Relaxed surfaces of Sn4P3S (Pm-3m)

Miller indices refer to the conventional cell with roughly a = 5.6 Å. A slab's termination, or an adsorbate's site, needn't be the most stable one. Unless it was free, the lattice is the bulk crystal's, which may come from another functional.

A (100) slab (9 P, 3 S and 12 Sn atoms), relaxed in PBEsol with the first 8 atoms held:
24
Lattice="5.5567 0 0 0 5.5567 0 0 0 28.1717" pbc="T T F"
Sn 0 0 12.697
P 2.778 0 12.697
P 0 2.778 12.697
Sn 2.778 2.778 12.697
P 0 0 15.475
Sn 2.778 0 15.475
Sn 0 2.778 15.475
S 2.778 2.778 15.475
P 2.778 0 7.058
P 0 2.778 7.058
Sn 2.778 2.778 7.086
Sn 0 0 7.249
Sn 2.778 0 9.783
Sn 0 2.778 9.783
S 2.778 2.778 9.799
P 0 0 9.91
P 2.778 0 18.312
P 0 2.778 18.312
Sn 0 0 18.375
Sn 2.778 2.778 18.383
Sn 2.778 0 20.972
Sn 0 2.778 20.972
P 0 0 21.141
S 2.778 2.778 21.096

A (310) slab (18 P, 6 S and 24 Sn atoms), relaxed in PBEsol with the first 16 atoms held:
48
Lattice="5.5567 0 0 0 17.5718 0 0 0 23.9445" pbc="T T F"
P 0 4.393 10.654
Sn 2.778 4.393 10.654
P 0 13.179 10.654
Sn 2.778 13.179 10.654
Sn 0 1.757 11.533
P 2.778 1.757 11.533
Sn 0 10.543 11.533
S 2.778 10.543 11.533
P 0 7.907 12.412
Sn 2.778 7.907 12.412
P 0 16.693 12.412
Sn 2.778 16.693 12.412
Sn 0 5.272 13.29
S 2.778 5.272 13.29
Sn 0 14.057 13.29
P 2.778 14.057 13.29
P 0 6.074 7.128
P 0 14.739 7.063
Sn 2.778 6.119 7.225
Sn 2.778 14.726 7.172
S 2.778 3.55 8.014
Sn 0 3.629 8.134
P 2.778 12.253 8.082
Sn 0 12.343 8.163
P 0 0.895 8.927
Sn 2.778 0.964 9.026
P 0 9.663 8.988
Sn 2.778 9.692 8.991
Sn 0 15.792 9.486
Sn 0 7.025 9.577
P 2.778 7.019 9.716
S 2.778 15.779 9.652
P 0 2.694 14.168
P 0 11.461 14.276
Sn 2.778 2.608 14.416
Sn 2.778 11.406 14.4
Sn 0 8.745 14.88
P 2.778 8.79 14.947
Sn 0 17.503 14.954
S 2.778 17.562 14.973
P 0 6.207 15.846
Sn 2.778 14.816 15.836
P 0 14.875 15.842
Sn 2.778 6.071 15.894
Sn 0 3.678 16.639
Sn 0 12.349 16.833
S 2.778 12.358 16.79
P 2.778 3.61 16.857

A (210) slab (15 P, 5 S and 20 Sn atoms), relaxed in PBEsol with the first 12 atoms held:
40
Lattice="5.5567 0 0 0 12.4251 0 0 0 26.7051" pbc="T T F"
Sn 0 2.485 12.11
P 2.778 2.485 12.11
P 0 8.698 12.11
Sn 2.778 8.698 12.11
P 0 0 13.353
Sn 2.778 0 13.353
Sn 0 6.213 13.353
S 2.778 6.213 13.353
P 0 3.728 14.595
Sn 2.778 3.728 14.595
Sn 0 9.94 14.595
P 2.778 9.94 14.595
Sn 0 12.36 7.339
P 2.778 12.414 7.265
Sn 0 3.74 8.353
S 2.778 3.77 8.421
P 0 9.944 8.436
Sn 2.778 10.041 8.412
Sn 2.778 1.404 9.49
P 0 1.333 9.594
P 2.778 7.481 9.713
Sn 0 7.537 9.755
Sn 2.778 4.979 10.722
P 0 4.946 10.777
S 2.778 11.166 10.841
Sn 0 11.146 10.854
P 0 7.457 15.811
Sn 2.778 7.455 15.836
Sn 0 1.173 15.898
S 2.778 1.284 15.854
Sn 2.778 11.077 17.03
P 0 11.156 16.958
P 2.778 4.922 17.065
Sn 0 4.792 17.206
P 0 2.368 18.187
Sn 2.778 2.521 18.296
Sn 0 8.44 18.264
S 2.778 8.629 18.354
Sn 2.778 6.156 19.409
P 0 6.086 19.503

A (111) slab (12 P, 4 S and 16 Sn atoms), relaxed in PBEsol with the first 12 atoms held:
32
Lattice="7.8583 0 0 3.9292 6.8055 0 0 0 27.1126" pbc="T T F"
P 1.965 1.134 11.952
P 5.894 1.134 11.952
P 3.929 4.537 11.952
S 7.858 4.537 11.952
Sn 0 0 13.556
Sn 3.929 0 13.556
Sn 1.965 3.403 13.556
Sn 5.894 3.403 13.556
S 3.929 2.269 15.16
P 7.858 2.269 15.16
P 5.894 5.671 15.16
P 9.823 5.671 15.16
Sn 5.795 1.11 7.251
Sn 3.858 4.463 7.251
S 11.732 6.773 8.627
P 5.798 3.347 8.738
P 4.034 0.066 8.923
P 2.074 3.46 8.923
Sn 3.949 2.28 10.306
Sn 7.9 2.299 10.288
Sn 5.941 5.692 10.288
Sn 9.858 5.692 10.297
Sn 1.965 1.135 16.79
Sn 5.952 1.141 16.836
Sn 7.841 4.527 16.785
Sn 3.964 4.584 16.836
P 5.829 3.365 18.202
P 4.064 0.058 18.326
P 2.082 3.491 18.326
S 11.746 6.781 18.326
Sn 3.98 2.298 19.818
Sn 9.841 5.682 19.837
